Relaxed structures from a DFT study of O on C's site at the stacking fault (4,1) on (0001) in SiC (P63mc); 4H polytype

They can include metastable forms, forms that only their symmetry keeps from distorting, and reference structures, such as a clean host or a free molecule. Many lattices were held, and may come from another functional. Learned potentials proposed many of the starting structures, and made any amorphous part.

A periodic cell with the fault and a point defect at one site (107 C, 1 O and 108 Si atoms), relaxed in r2SCAN:
216
Lattice="9.2277 -5.3276 0 0 10.6552 0 0 0 22.6585" pbc="T T T"
Si 4.623 -2.661 0.004
Si 7.699 -2.66 0.004
Si 0.009 0.005 0.003
Si 3.084 0.004 0.004
Si 6.161 0.003 0.003
Si 1.546 2.668 0.004
Si 4.623 2.669 0.005
Si 7.7 2.669 0.005
Si 0.008 5.333 0.004
Si 3.084 5.333 0.004
Si 6.162 5.333 0.005
Si 1.547 7.996 0.004
C 4.621 -2.662 1.896
C 7.696 -2.661 1.896
C 0.007 0.003 1.896
C 3.082 0.003 1.896
C 6.158 0.002 1.896
C 1.544 2.667 1.896
C 4.62 2.667 1.897
C 7.697 2.667 1.897
C 0.006 5.331 1.897
C 3.082 5.331 1.896
C 6.159 5.331 1.897
C 1.544 7.995 1.896
Si 6.158 -3.549 2.522
Si 1.544 -0.885 2.522
Si 4.62 -0.886 2.521
Si 7.696 -0.886 2.522
Si 0.006 1.779 2.522
Si 3.082 1.778 2.522
Si 6.158 1.778 2.521
Si 1.544 4.443 2.521
Si 4.62 4.443 2.521
Si 7.696 4.443 2.522
Si 0.006 7.107 2.522
Si 3.082 7.106 2.522
C 6.155 -3.551 4.408
C 1.541 -0.887 4.408
C 4.617 -0.887 4.407
C 7.692 -0.887 4.408
C 0.003 1.777 4.408
C 3.079 1.777 4.408
C 6.155 1.776 4.407
C 1.541 4.44 4.407
C 4.616 4.441 4.407
C 7.693 4.441 4.407
C 0.003 7.104 4.408
C 3.078 7.104 4.408
Si 7.692 -4.439 5.04
Si 3.079 -1.775 5.04
Si 6.153 -1.775 5.041
Si 1.54 0.889 5.041
Si 4.616 0.888 5.04
Si 7.692 0.888 5.04
Si 0.003 3.553 5.04
Si 3.078 3.552 5.04
Si 6.154 3.552 5.038
Si 1.54 6.215 5.041
Si 4.616 6.216 5.04
Si 0.003 8.88 5.04
C 6.149 -1.776 6.934
C 9.227 -1.777 6.932
C 1.537 0.887 6.934
C 4.612 0.886 6.932
C 7.688 0.887 6.933
C 3.074 3.55 6.932
C 6.149 3.549 6.929
C 9.226 3.55 6.932
C 1.537 6.212 6.934
C 4.613 6.214 6.933
C 7.688 6.214 6.932
C 3.075 8.878 6.933
Si 9.225 -3.552 7.557
Si 4.611 -0.888 7.561
Si 7.688 -0.89 7.558
Si 3.075 1.775 7.559
Si 6.149 1.774 7.557
Si 1.536 4.436 7.561
Si 4.612 4.437 7.557
Si 7.685 4.436 7.553
Si -0.001 7.101 7.558
Si 3.074 7.102 7.559
Si 6.15 7.103 7.558
Si 1.537 9.764 7.557
C 9.22 -3.555 9.445
C 7.685 -0.891 9.445
C 3.072 1.773 9.447
C 6.145 1.772 9.443
C 9.224 1.771 9.445
C 4.608 4.435 9.443
C 7.679 4.433 9.437
C 3.071 7.1 9.445
C 6.146 7.102 9.445
C 1.532 9.762 9.445
C 4.605 -0.888 9.451
C 1.534 4.431 9.451
Si 7.683 -2.666 10.07
Si 3.061 0.002 10.077
Si 6.149 -0.001 10.072
Si 9.222 -0.005 10.072
Si 1.533 2.649 10.076
Si 4.61 2.661 10.071
Si 7.683 2.656 10.067
Si 3.074 5.325 10.071
Si 6.142 5.325 10.067
Si 9.216 5.321 10.057
Si 1.533 7.986 10.07
Si 4.607 7.988 10.072
C 9.198 5.31 11.942
C 7.684 -2.668 11.961
C 3.057 0.002 11.982
C 6.147 -0.003 11.957
C 9.225 -0.006 11.96
C 1.531 2.646 11.982
C 4.605 2.658 11.962
C 7.679 2.654 11.954
C 3.071 5.324 11.957
C 6.138 5.323 11.954
C 1.532 7.988 11.961
C 4.608 7.991 11.959
Si 1.498 0.865 12.486
Si 6.142 -1.774 12.585
Si 9.226 -1.776 12.583
Si 4.613 0.88 12.589
Si 7.686 0.882 12.581
Si 6.148 3.549 12.582
Si 9.21 3.538 12.575
Si 3.069 3.554 12.589
Si 1.535 6.205 12.585
Si 4.607 6.215 12.581
Si 7.669 6.206 12.575
Si 3.076 8.877 12.582
O 1.244 0.718 14.348
C 6.156 -1.771 14.472
C 3.062 -1.749 14.469
C 4.661 0.885 14.465
C 7.711 0.877 14.471
C 0.017 3.526 14.469
C 9.215 3.537 14.465
C 3.097 3.593 14.465
C 6.156 3.554 14.467
C 1.544 6.216 14.472
C 4.615 6.238 14.471
C 7.671 6.211 14.465
Si 6.147 -3.539 15.1
Si 9.154 -3.543 15.101
Si 4.62 -0.877 15.093
Si 7.697 -0.896 15.103
Si 6.17 1.781 15.106
Si 1.551 4.439 15.093
Si 7.682 4.435 15.09
Si 4.628 4.452 15.106
Si 0.008 7.093 15.1
Si 3.073 7.113 15.104
Si 1.51 9.698 15.101
Si 3.314 1.913 15.195
C 6.165 -3.544 16.994
C 1.546 -0.865 16.968
C 4.626 -0.877 16.991
C 7.705 -0.884 16.995
C 0.025 1.771 16.968
C 3.109 1.794 17.034
C 6.171 1.78 16.999
C 1.554 4.444 16.991
C 7.697 4.443 16.988
C 4.627 4.454 16.999
C 0.014 7.11 16.994
C 3.087 7.114 16.995
Si 7.699 -4.44 17.619
Si 3.091 -1.765 17.617
Si 6.164 -1.77 17.623
Si 1.56 0.9 17.621
Si 4.644 0.893 17.644
Si 7.706 0.893 17.628
Si 0.017 3.558 17.617
Si 3.096 3.574 17.644
Si 6.16 3.556 17.627
Si 1.55 6.222 17.624
Si 4.627 6.226 17.628
Si 0.005 8.886 17.619
C 7.703 -4.434 19.512
C 3.084 -1.766 19.512
C 6.163 -1.77 19.517
C 1.55 0.894 19.514
C 4.631 0.891 19.53
C 7.704 0.893 19.521
C 0.013 3.553 19.512
C 3.087 3.564 19.53
C 6.163 3.558 19.52
C 1.549 6.221 19.517
C 4.626 6.224 19.521
C 0.013 8.887 19.512
Si 6.164 -3.545 20.143
Si 1.548 -0.881 20.143
Si 4.625 -0.884 20.147
Si 7.701 -0.884 20.142
Si 0.011 1.78 20.142
Si 3.089 1.783 20.145
Si 6.167 1.781 20.149
Si 1.547 4.446 20.147
Si 4.626 4.449 20.149
Si 7.701 4.445 20.142
Si 0.012 7.109 20.143
Si 3.086 7.111 20.142
C 6.163 -3.547 22.029
C 1.547 -0.883 22.029
C 4.623 -0.885 22.031
C 7.7 -0.884 22.029
C 0.009 1.78 22.028
C 3.085 1.781 22.031
C 6.163 1.781 22.033
C 1.545 4.445 22.031
C 4.624 4.446 22.033
C 7.7 4.445 22.028
C 0.01 7.109 22.029
C 3.085 7.109 22.028

A periodic cell with the fault and a point defect at one site (107 C, 1 O and 108 Si atoms), relaxed in r2SCAN:
216
Lattice="9.2277 -5.3276 0 0 10.6552 0 0 0 22.6585" pbc="T T T"
Si 4.613 -2.657 0.004
Si 7.69 -2.656 0.004
Si 0.001 0.006 0.003
Si 3.075 0.006 0.003
Si 6.15 0.007 0.004
Si 1.538 2.671 0.005
Si 4.614 2.671 0.004
Si 7.691 2.67 0.004
Si -0.001 5.337 0.004
Si 3.077 5.336 0.004
Si 6.154 5.334 0.004
Si 1.538 7.998 0.003
C 4.613 -2.663 1.897
C 7.69 -2.662 1.897
C 0 0.002 1.896
C 3.076 0.002 1.896
C 6.151 0.001 1.896
C 1.538 2.666 1.897
C 4.614 2.666 1.897
C 7.691 2.665 1.896
C 0 5.33 1.897
C 3.076 5.33 1.896
C 6.153 5.329 1.896
C 1.538 7.992 1.896
Si 6.152 -3.551 2.519
Si 1.538 -0.887 2.518
Si 4.614 -0.887 2.519
Si 7.69 -0.887 2.519
Si 0 1.777 2.519
Si 3.076 1.777 2.519
Si 6.152 1.776 2.519
Si 1.538 4.441 2.52
Si 4.614 4.441 2.519
Si 7.69 4.44 2.519
Si 0 7.104 2.52
Si 3.076 7.104 2.52
C 4.615 -0.893 4.405
C 7.691 -0.892 4.405
C 0 1.773 4.406
C 3.076 1.773 4.406
C 6.152 1.771 4.405
C 1.538 4.435 4.407
C 4.613 4.436 4.405
C 7.689 4.435 4.405
C 0.001 7.098 4.407
C 3.076 7.098 4.407
C 6.152 7.099 4.405
C 1.538 9.763 4.405
Si 6.154 -1.782 5.033
Si 1.538 0.883 5.034
Si 4.614 0.883 5.034
Si 7.689 0.883 5.037
Si 0.001 3.548 5.038
Si 3.076 3.548 5.038
Si 6.15 3.546 5.033
Si 1.538 6.209 5.039
Si 4.615 6.21 5.037
Si 7.691 6.21 5.034
Si 0 8.873 5.033
Si 3.077 8.873 5.033
C 6.158 -1.788 6.924
C 1.538 0.879 6.927
C 4.613 0.877 6.927
C 7.688 0.878 6.93
C 0.001 3.543 6.932
C 3.076 3.543 6.932
C 6.147 3.54 6.924
C 9.226 3.539 6.923
C 1.539 6.202 6.935
C 4.616 6.205 6.93
C 7.692 6.204 6.926
C 3.078 8.867 6.923
Si 4.62 -0.903 7.541
Si 7.685 4.424 7.541
Si 1.538 9.753 7.541
Si 7.69 -0.897 7.556
Si 0.001 1.767 7.551
Si 3.076 1.767 7.551
Si 6.149 1.764 7.552
Si 1.538 4.425 7.563
Si 4.615 4.43 7.556
Si -0.001 7.091 7.553
Si 3.078 7.091 7.553
Si 6.156 7.092 7.552
C 4.626 -0.912 9.421
C 7.689 -0.9 9.446
C 0 1.76 9.44
C 3.078 1.76 9.44
C 6.146 1.76 9.439
C 4.616 4.428 9.446
C 7.679 4.415 9.421
C -0.001 7.087 9.44
C 3.078 7.087 9.44
C 6.159 7.088 9.439
C 1.539 9.749 9.422
C 1.539 4.416 9.461
Si 3.093 -0.028 10.027
Si 9.212 5.3 10.027
Si 7.692 -2.676 10.072
Si 6.147 -0.013 10.07
Si 1.539 2.633 10.083
Si 7.684 2.644 10.06
Si 4.613 2.652 10.072
Si -0.001 5.313 10.076
Si 3.078 5.313 10.076
Si 6.158 5.314 10.07
Si 1.539 7.976 10.059
Si 4.621 7.972 10.06
C 3.105 -0.043 11.894
C 7.679 2.64 11.946
C 9.201 5.285 11.894
C 1.539 7.977 11.948
C 4.627 7.968 11.946
C 7.695 -2.67 11.961
C 6.136 -0.009 11.964
C 1.539 2.596 12.012
C 4.61 2.657 11.961
C 0.001 5.313 11.963
C 3.077 5.313 11.963
C 6.169 5.318 11.964
Si 1.539 0.757 12.44
Si 7.718 -4.443 12.59
Si 6.152 -1.783 12.586
Si 9.226 -1.788 12.603
Si 4.588 0.885 12.59
Si 7.676 0.871 12.586
Si 3.079 3.54 12.602
Si 6.153 3.544 12.586
Si 9.213 3.519 12.561
Si 1.539 6.205 12.586
Si 4.629 6.199 12.586
Si 3.092 8.847 12.561
O 1.539 0.323 14.059
C 7.81 -4.409 14.487
C 6.147 -1.76 14.474
C 9.217 -1.705 14.477
C 4.495 0.919 14.487
C 7.642 0.894 14.473
C 9.197 3.499 14.455
C 3.088 3.622 14.477
C 6.158 3.568 14.473
C 1.539 6.236 14.473
C 4.663 6.222 14.473
C 3.108 8.827 14.455
Si 1.539 9.608 15.027
Si 6.209 -3.535 15.104
Si 4.593 -0.87 15.103
Si 7.671 -0.867 15.107
Si 6.096 1.793 15.104
Si 9.197 1.755 15.101
Si 1.539 4.479 15.103
Si 4.634 4.461 15.107
Si 7.712 4.457 15.103
Si 3.108 7.083 15.101
Si 0.15 1.909 15.2
Si 2.927 1.909 15.2
C 1.539 -0.847 16.921
C 6.16 -3.533 16.997
C 4.614 -0.866 16.996
C 7.687 -0.865 17.001
C 6.146 1.795 16.997
C 9.225 1.791 16.993
C 1.539 4.459 17.001
C 4.618 4.462 17.001
C 7.691 4.461 16.996
C 3.079 7.119 16.993
C 9.217 -3.516 17.064
C 3.088 1.813 17.063
Si 7.686 -4.419 17.64
Si 3.077 -1.753 17.606
Si 6.153 -1.758 17.628
Si 1.539 0.919 17.633
Si 4.619 0.908 17.64
Si 7.684 0.908 17.627
Si 6.152 3.57 17.627
Si 1.539 6.233 17.625
Si 4.621 6.236 17.627
Si 0 8.903 17.606
Si 9.224 -1.742 17.651
Si 3.081 3.586 17.651
C 7.686 -4.429 19.53
C 3.071 -1.759 19.505
C 6.152 -1.763 19.522
C 1.539 0.893 19.526
C 4.619 0.899 19.53
C 7.689 0.904 19.521
C 0.001 3.573 19.537
C 3.076 3.574 19.537
C 6.152 3.565 19.521
C 1.538 6.231 19.519
C 4.615 6.232 19.52
C 0.006 8.896 19.505
Si 6.152 -3.539 20.149
Si 1.538 -0.876 20.145
Si 4.613 -0.876 20.143
Si 7.688 -0.872 20.15
Si 0 1.788 20.147
Si 3.077 1.788 20.146
Si 6.153 1.789 20.149
Si 4.617 4.456 20.15
Si 7.691 4.451 20.143
Si 0.001 7.119 20.139
Si 3.076 7.119 20.139
Si 1.538 4.459 20.155
C 6.152 -3.543 22.034
C 1.538 -0.883 22.031
C 4.612 -0.882 22.03
C 7.688 -0.878 22.035
C 0.001 1.784 22.033
C 3.076 1.784 22.033
C 6.152 1.784 22.034
C 4.616 4.449 22.035
C 7.692 4.445 22.03
C 1.538 4.451 22.038
C 0 7.113 22.028
C 3.076 7.113 22.028

A periodic cell with the fault and a point defect at one site (107 C, 1 O and 108 Si atoms), relaxed in r2SCAN:
216
Lattice="9.2277 -5.3276 0 0 10.6552 0 0 0 22.6585" pbc="T T T"
Si 9.225 -5.327 0.004
Si 4.61 -2.662 0.005
Si 7.687 -2.662 0.005
Si 3.073 0.002 0.003
Si 6.148 0.002 0.005
Si 9.226 0.002 0.004
Si 1.536 2.665 0.004
Si 4.611 2.665 0.004
Si 7.687 2.664 0.004
Si 3.074 5.33 0.004
Si 6.149 5.328 0.004
Si 1.535 7.993 0.004
C 4.613 -2.664 1.897
C 7.69 -2.664 1.897
C 0 0 1.896
C 3.076 0 1.896
C 6.151 0 1.897
C 1.538 2.664 1.896
C 4.614 2.664 1.897
C 7.69 2.663 1.896
C 0.001 5.328 1.896
C 3.076 5.328 1.896
C 6.152 5.327 1.896
C 1.538 7.992 1.896
Si 6.152 -3.553 2.521
Si 1.538 -0.888 2.522
Si 4.614 -0.888 2.522
Si 7.69 -0.888 2.521
Si 0.001 1.776 2.522
Si 3.076 1.775 2.522
Si 6.152 1.775 2.522
Si 1.539 4.44 2.521
Si 4.614 4.439 2.522
Si 7.69 4.439 2.521
Si 0.001 7.103 2.522
Si 3.076 7.103 2.522
C 6.155 -3.554 4.407
C 1.541 -0.89 4.408
C 4.617 -0.89 4.407
C 7.693 -0.89 4.407
C 0.003 1.774 4.408
C 3.079 1.774 4.408
C 6.155 1.774 4.408
C 1.541 4.438 4.407
C 4.617 4.438 4.408
C 7.693 4.438 4.407
C 0.003 7.102 4.408
C 3.078 7.101 4.408
Si 7.694 -4.442 5.04
Si 3.079 -1.778 5.04
Si 6.156 -1.779 5.038
Si 1.541 0.886 5.041
Si 4.617 0.886 5.04
Si 7.693 0.886 5.041
Si 0.004 3.55 5.04
Si 3.079 3.55 5.04
Si 6.156 3.55 5.041
Si 1.541 6.213 5.041
Si 4.617 6.213 5.041
Si 0.003 8.877 5.04
C 7.697 -4.444 6.933
C 3.082 -1.78 6.932
C 6.159 -1.78 6.929
C 1.544 0.884 6.934
C 4.62 0.884 6.932
C 7.696 0.884 6.933
C 0.007 3.547 6.933
C 3.082 3.548 6.933
C 6.159 3.549 6.934
C 1.544 6.21 6.934
C 4.62 6.212 6.933
C 0.006 8.875 6.933
Si 6.16 -3.555 7.557
Si 4.623 -0.894 7.554
Si 7.697 -0.893 7.557
Si 0.006 1.772 7.559
Si 3.084 1.773 7.558
Si 6.158 1.773 7.558
Si 1.544 4.433 7.561
Si 4.621 4.435 7.559
Si 7.698 4.437 7.561
Si 0.007 7.099 7.558
Si 3.082 7.099 7.558
Si 1.544 9.762 7.557
C 6.163 -3.557 9.443
C 4.628 -0.896 9.439
C 7.7 -0.895 9.443
C 0.008 1.771 9.448
C 3.087 1.77 9.446
C 6.161 1.772 9.445
C 4.623 4.434 9.445
C 0.009 7.098 9.445
C 3.084 7.097 9.445
C 1.548 9.76 9.445
C 1.546 4.429 9.452
C 7.703 4.438 9.451
Si 7.698 -2.668 10.072
Si 0.019 0 10.076
Si 3.09 -0.009 10.059
Si 6.166 -0.005 10.068
Si 1.547 2.647 10.077
Si 4.625 2.66 10.07
Si 7.7 2.658 10.072
Si 0.006 5.323 10.072
Si 3.086 5.321 10.072
Si 6.159 5.324 10.072
Si 1.547 7.984 10.07
Si 4.625 7.981 10.068
C 3.106 -0.017 11.945
C 7.701 -2.671 11.963
C 0.021 0 11.982
C 6.168 -0.006 11.954
C 1.549 2.645 11.982
C 4.623 2.658 11.961
C 7.699 2.663 11.96
C 0.008 5.323 11.957
C 3.082 5.32 11.96
C 6.16 5.323 11.957
C 1.547 7.986 11.961
C 4.627 7.98 11.954
Si 1.578 0.864 12.488
Si 6.157 -1.779 12.583
Si 4.637 0.876 12.576
Si 7.7 0.886 12.581
Si 3.082 3.549 12.582
Si 0.009 3.553 12.588
Si 6.164 3.553 12.584
Si 1.543 6.204 12.584
Si 4.621 6.208 12.581
Si 7.694 6.207 12.588
Si 0.004 8.875 12.582
Si 3.098 8.865 12.576
O 1.831 0.715 14.356
C 6.151 -1.775 14.468
C 9.21 -1.73 14.464
C 4.635 0.883 14.465
C 7.69 0.908 14.472
C 3.061 3.522 14.469
C 6.151 3.555 14.472
C 1.535 6.215 14.472
C 4.597 6.205 14.472
C 7.646 6.208 14.465
C 0.017 8.906 14.469
C 3.093 8.862 14.465
Si 4.625 -0.894 15.089
Si 7.678 -0.877 15.106
Si 3.152 1.781 15.102
Si 6.159 1.787 15.101
Si 1.529 4.439 15.093
Si 4.61 4.43 15.103
Si 7.687 4.448 15.093
Si 0.006 7.112 15.103
Si 3.071 7.091 15.101
Si 6.137 7.107 15.106
Si 1.572 9.694 15.102
Si 8.986 -3.409 15.192
C 9.2 -3.535 17.03
C 1.535 -0.867 16.969
C 4.611 -0.886 16.988
C 7.681 -0.875 16.999
C 3.056 1.768 16.969
C 6.143 1.782 16.995
C 9.221 1.785 16.995
C 1.527 4.442 16.991
C 4.603 4.441 16.995
C 7.682 4.448 16.991
C 3.067 7.108 16.995
C 6.137 7.105 16.999
Si 3.076 -1.771 17.62
Si 6.148 -1.773 17.626
Si 9.212 -1.755 17.643
Si 1.521 0.898 17.621
Si 4.61 0.885 17.62
Si 7.681 0.897 17.628
Si 3.063 3.557 17.617
Si 6.144 3.556 17.624
Si 9.217 3.56 17.617
Si 1.53 6.22 17.623
Si 4.602 6.218 17.628
Si 7.664 6.219 17.643
C 3.069 -1.771 19.513
C 6.146 -1.773 19.52
C 9.221 -1.767 19.529
C 1.532 0.892 19.514
C 4.606 0.892 19.513
C 7.684 0.895 19.521
C 3.069 3.551 19.512
C 6.147 3.556 19.517
C 9.225 3.558 19.512
C 1.532 6.218 19.517
C 4.605 6.217 19.521
C 7.679 6.217 19.529
Si 9.221 -3.548 20.146
Si 1.533 -0.884 20.143
Si 4.608 -0.885 20.142
Si 7.682 -0.881 20.148
Si 3.07 1.778 20.143
Si 6.146 1.78 20.143
Si 9.223 1.781 20.142
Si 1.534 4.444 20.146
Si 4.608 4.441 20.142
Si 7.684 4.441 20.146
Si 3.069 7.106 20.143
Si 6.143 7.107 20.148
C 9.225 -3.55 22.031
C 6.148 -3.55 22.033
C 1.535 -0.886 22.029
C 4.61 -0.886 22.029
C 7.686 -0.885 22.033
C 3.073 1.777 22.029
C 6.148 1.777 22.03
C 9.225 1.779 22.029
C 1.537 4.442 22.031
C 4.61 4.44 22.029
C 7.687 4.439 22.031
C 3.072 7.106 22.029

A periodic cell with the fault and a point defect at one site (107 C, 1 O and 108 Si atoms), relaxed in r2SCAN:
216
Lattice="9.2277 -5.3276 0 0 10.6552 0 0 0 22.6585" pbc="T T T"
Si 4.614 -2.661 0.001
Si 7.691 -2.662 0.001
Si 0 0.002 0.001
Si 3.076 0.002 0.001
Si 6.152 0.002 0.001
Si 1.538 2.666 0
Si 4.614 2.666 0
Si 7.689 2.666 0.001
Si 0 5.33 0
Si 3.076 5.33 0
Si 6.152 5.33 0
Si 1.538 7.995 0.001
C 4.614 -2.657 1.897
C 7.692 -2.659 1.897
C 0 0.006 1.897
C 3.076 0.006 1.897
C 6.151 0.005 1.897
C 1.538 2.669 1.895
C 4.614 2.67 1.896
C 7.688 2.669 1.896
C -0.001 5.334 1.894
C 3.076 5.334 1.895
C 6.152 5.333 1.894
C 1.537 7.998 1.897
Si 6.153 -3.546 2.517
Si 1.538 -0.881 2.521
Si 4.614 -0.881 2.521
Si 7.69 -0.882 2.518
Si 0.001 1.781 2.52
Si 3.076 1.783 2.515
Si 6.15 1.781 2.52
Si 9.226 1.782 2.517
Si 1.537 4.447 2.516
Si 4.614 4.447 2.516
Si 7.689 4.446 2.518
Si 3.076 7.111 2.519
C 6.154 -3.543 4.403
C 1.538 -0.876 4.414
C 4.613 -0.877 4.415
C 7.69 -0.88 4.406
C 0.003 1.783 4.413
C 3.076 1.789 4.407
C 6.148 1.783 4.413
C 9.225 1.785 4.403
C 7.689 4.448 4.406
C 1.536 4.451 4.404
C 4.615 4.451 4.404
C 3.075 7.114 4.407
Si 7.69 -4.432 5.039
Si 3.076 -1.768 5.044
Si 6.154 -1.769 5.038
Si 9.227 -1.766 5.038
Si 1.543 0.9 5.041
Si 4.608 0.9 5.041
Si 7.689 0.896 5.039
Si 3.076 3.569 5.026
Si 6.152 3.562 5.038
Si 9.226 3.559 5.038
Si 1.535 6.228 5.035
Si 4.616 6.228 5.035
C 7.693 -4.43 6.932
C 3.075 -1.766 6.937
C 6.152 -1.767 6.928
C 7.686 0.897 6.932
C -0.001 3.562 6.931
C 3.076 3.577 6.925
C 6.152 3.563 6.931
C 1.533 6.23 6.925
C 4.618 6.23 6.925
C -0.001 8.888 6.928
C 1.554 0.91 6.959
C 4.598 0.91 6.959
Si 3.076 1.82 7.5
Si 1.531 4.463 7.55
Si 4.62 4.462 7.55
Si 6.153 -3.542 7.564
Si 9.225 -3.542 7.555
Si 1.534 -0.882 7.559
Si 4.618 -0.883 7.558
Si 7.684 -0.879 7.56
Si 6.154 1.787 7.555
Si 9.225 1.785 7.563
Si 7.695 4.449 7.56
Si 3.076 7.105 7.557
O 3.077 2.048 9.338
C 4.665 -0.906 9.42
C 7.691 -0.89 9.443
C 0.031 1.775 9.438
C 6.12 1.776 9.438
C 9.218 1.768 9.447
C 7.688 4.438 9.443
C 1.538 4.452 9.435
C 4.613 4.451 9.436
C 3.075 7.085 9.43
C 6.161 7.096 9.447
C 1.487 9.75 9.421
Si 7.694 -2.662 10.076
Si 6.155 -0.002 10.068
Si 9.218 0.002 10.075
Si 1.489 2.723 10.077
Si 4.66 2.721 10.075
Si 7.685 2.666 10.075
Si 3.076 5.335 10.067
Si 6.161 5.329 10.074
Si 9.224 5.325 10.068
Si 1.557 7.986 10.091
Si 4.594 7.986 10.091
Si 3.077 -0.514 10.256
C 1.557 2.651 11.929
C 4.594 2.651 11.928
C 7.695 -2.673 11.956
C 3.075 0.003 12.018
C 6.147 -0.006 11.955
C 7.684 2.655 11.955
C -0.001 5.317 11.957
C 3.076 5.323 11.957
C 6.152 5.316 11.956
C 1.518 7.971 11.973
C 4.633 7.971 11.974
C 0.003 10.649 11.955
Si 6.155 -1.79 12.588
Si 1.541 0.883 12.589
Si 4.61 0.883 12.588
Si 7.69 0.88 12.584
Si 0 3.544 12.568
Si 3.076 3.548 12.583
Si 6.151 3.544 12.569
Si 9.224 3.538 12.588
Si 1.53 6.207 12.592
Si 4.622 6.207 12.592
Si 7.688 6.208 12.583
Si 3.076 8.852 12.56
C 6.155 -1.781 14.473
C 1.535 0.882 14.471
C 4.617 0.882 14.471
C 7.691 0.88 14.469
C 0.006 3.54 14.461
C 3.076 3.542 14.466
C 6.146 3.54 14.461
C 9.225 3.546 14.472
C 1.539 6.204 14.476
C 4.613 6.203 14.476
C 7.688 6.208 14.469
C 3.076 8.861 14.472
Si 9.227 -3.562 15.101
Si 4.611 -0.899 15.097
Si 7.692 -0.895 15.098
Si 3.076 1.766 15.094
Si 6.153 1.766 15.101
Si 1.539 4.431 15.101
Si 4.612 4.431 15.101
Si 7.688 4.432 15.097
Si 0.002 7.097 15.098
Si 3.076 7.093 15.106
Si 6.15 7.097 15.098
Si 1.541 9.756 15.097
C 4.614 -0.893 16.994
C 7.693 -0.894 16.992
C -0.001 1.771 16.994
C 3.076 1.77 16.991
C 6.153 1.771 16.994
C 1.539 4.432 16.994
C 4.614 4.432 16.994
C 7.687 4.434 16.992
C 0.001 7.098 16.994
C 3.076 7.095 16.999
C 6.152 7.098 16.994
C 1.538 9.762 16.993
Si 6.152 -1.78 17.621
Si 1.538 0.883 17.621
Si 4.614 0.883 17.621
Si 7.692 0.883 17.622
Si 0.001 3.546 17.624
Si 3.076 3.545 17.623
Si 6.152 3.546 17.623
Si 1.539 6.21 17.624
Si 4.614 6.21 17.623
Si 7.689 6.211 17.622
Si 0 8.875 17.621
Si 3.076 8.874 17.622
C 6.152 -1.777 19.517
C 1.538 0.887 19.517
C 4.614 0.886 19.517
C 7.69 0.886 19.517
C 0 3.55 19.518
C 3.076 3.55 19.517
C 6.152 3.55 19.518
C 1.538 6.214 19.518
C 4.615 6.214 19.518
C 7.69 6.214 19.517
C 0 8.878 19.516
C 3.076 8.878 19.518
Si 6.152 -3.552 20.14
Si 1.538 -0.889 20.14
Si 4.614 -0.889 20.14
Si 7.69 -0.889 20.14
Si 0 1.774 20.14
Si 3.076 1.775 20.14
Si 6.152 1.774 20.14
Si 1.538 4.438 20.141
Si 4.614 4.439 20.141
Si 7.69 4.439 20.14
Si 0 7.103 20.14
Si 3.076 7.103 20.141
C 6.152 -3.549 22.03
C 1.538 -0.886 22.03
C 4.614 -0.886 22.03
C 7.69 -0.886 22.03
C 0 1.778 22.029
C 3.076 1.778 22.029
C 6.152 1.777 22.029
C 1.538 4.441 22.029
C 4.614 4.442 22.029
C 7.69 4.442 22.03
C 0 7.106 22.03
C 3.076 7.106 22.03
